Relaxed surfaces of VFe (Pm-3m)

Miller indices refer to the conventional cell with roughly a = 2.9 Å. A slab's termination, or an adsorbate's site, needn't be the most stable one. Unless it was free, the lattice is the bulk crystal's, which may come from another functional.

A (110) slab (7 Fe and 7 V atoms, net moment 3.9 μB), relaxed in r2SCAN:
14
Lattice="2.9351 0 0 0 4.1509 0 0 0 27.0127" pbc="T T F"
V 0 0 7.293
Fe 1.468 2.075 7.357
Fe 1.468 0 9.347
V 0 2.075 9.349
V 0 0 11.431
Fe 1.468 2.075 11.434
Fe 1.468 0 13.506
V 0 2.075 13.506
V 0 0 15.582
Fe 1.468 2.075 15.579
Fe 1.468 0 17.666
V 0 2.075 17.664
V 0 0 19.72
Fe 1.468 2.075 19.655

A (211) slab (9 Fe and 9 V atoms, net moment 4.7 μB), relaxed in r2SCAN:
18
Lattice="4.1509 0 0 0 5.0838 0 0 0 24.1461" pbc="T T F"
V 0 5.049 7.354
Fe 0 2.471 7.451
V 2.075 3.365 8.448
Fe 2.075 0.857 8.466
V 0 1.715 9.675
Fe 0 4.278 9.67
V 2.075 0.009 10.863
Fe 2.075 2.556 10.859
Fe 0 0.847 12.073
V 0 3.389 12.073
V 2.075 1.685 13.283
Fe 2.075 4.223 13.287
Fe 0 2.501 14.476
V 0 5.063 14.471
Fe 2.075 0.838 15.68
V 2.075 3.413 15.698
Fe 0 4.307 16.695
V 0 1.73 16.792

A (111) slab (14 Fe and 14 V atoms, net moment 7.7 μB), relaxed in r2SCAN:
28
Lattice="4.1509 0 0 0 7.1896 0 0 0 26.4222" pbc="T T F"
V 0 7.124 7.39
Fe 0 2.37 8.297
Fe 2.075 6.015 8.275
V 2.075 1.203 8.968
V 0 4.766 8.986
Fe 2.075 3.61 9.695
Fe 0 7.17 9.824
V 0 2.385 10.659
V 2.075 5.992 10.671
Fe 2.075 1.206 11.499
Fe 0 4.78 11.502
V 2.075 3.592 12.35
V 0 0.001 12.371
Fe 0 2.397 13.211
Fe 2.075 5.991 13.211
V 2.075 1.201 14.072
V 0 4.792 14.051
Fe 0 0.013 14.92
Fe 2.075 3.587 14.923
V 0 2.408 15.764
V 2.075 5.99 15.751
Fe 0 4.812 16.598
Fe 2.075 1.183 16.727
V 0 0.027 17.437
V 2.075 3.59 17.454
Fe 0 2.423 18.125
Fe 2.075 5.968 18.147
V 0 4.858 19.032

A (210) slab (16 Fe and 16 V atoms, net moment 7.1 μB), relaxed in r2SCAN:
32
Lattice="2.9351 0 0 0 13.1263 0 0 0 25.061" pbc="T T F"
V 0 -0.001 7.311
Fe 1.468 1.889 8.012
Fe 1.468 8.266 8.086
V 0 3.939 8.559
V 0 10.455 8.592
Fe 1.468 5.957 9.196
Fe 1.468 12.411 9.212
V 0 1.296 9.883
V 0 7.87 9.952
Fe 1.468 3.303 10.505
Fe 1.468 9.856 10.55
V 0 5.268 11.189
V 0 11.819 11.21
Fe 1.468 0.652 11.868
Fe 1.468 7.224 11.935
V 0 2.624 12.505
V 0 9.19 12.556
Fe 1.468 4.589 13.126
Fe 1.468 11.161 13.193
V 0 6.546 13.872
V 0 13.121 13.851
Fe 1.468 1.958 14.511
Fe 1.468 8.51 14.556
V 0 3.943 15.109
V 0 10.517 15.178
Fe 1.468 12.529 15.85
Fe 1.468 5.856 15.865
V 0 1.359 16.469
V 0 7.875 16.502
Fe 1.468 3.547 16.975
Fe 1.468 9.925 17.049
V 0 11.815 17.75

A (221) slab (22 Fe and 22 V atoms, net moment 11.6 μB), relaxed in r2SCAN:
44
Lattice="6.5631 0 0 -2.6253 7.8758 0 0 0 25.3221" pbc="T T F"
V 3.862 7.86 7.361
Fe 0.727 2.401 7.935
Fe -0.624 6.377 7.946
V 2.678 0.862 8.254
V 1.352 4.848 8.271
Fe 1.994 7.242 8.836
Fe 3.295 3.274 8.856
V 5.241 1.766 9.233
V 3.939 5.663 9.223
Fe -0.665 4.151 9.591
Fe 0.65 0.219 9.691
V 1.326 2.626 10.195
V -0.009 6.561 10.21
Fe 3.272 1.071 10.693
Fe 1.946 5.043 10.683
V 3.936 3.498 11.188
V 2.622 7.436 11.199
Fe 5.898 1.974 11.668
Fe 4.593 5.898 11.66
V 1.312 0.442 12.167
V -0.004 4.369 12.156
Fe 1.969 2.844 12.661
Fe 0.656 6.782 12.661
V 3.942 1.319 13.167
V 2.626 5.246 13.155
Fe 4.603 3.714 13.654
Fe 3.283 7.666 13.662
V 0.002 2.19 14.134
V -1.309 6.128 14.123
Fe 1.992 0.645 14.639
Fe 0.666 4.617 14.629
V 2.612 3.062 15.128
V 1.322 7.003 15.112
Fe 3.287 5.469 15.631
Fe 4.602 1.537 15.731
V -0.001 0.025 16.099
V -1.303 3.922 16.089
Fe 0.643 2.414 16.466
Fe -0.682 6.322 16.486
V 2.585 0.84 17.051
V 1.26 4.826 17.069
Fe 3.211 3.287 17.387
Fe 1.937 7.187 17.376
V 4.014 5.704 17.961
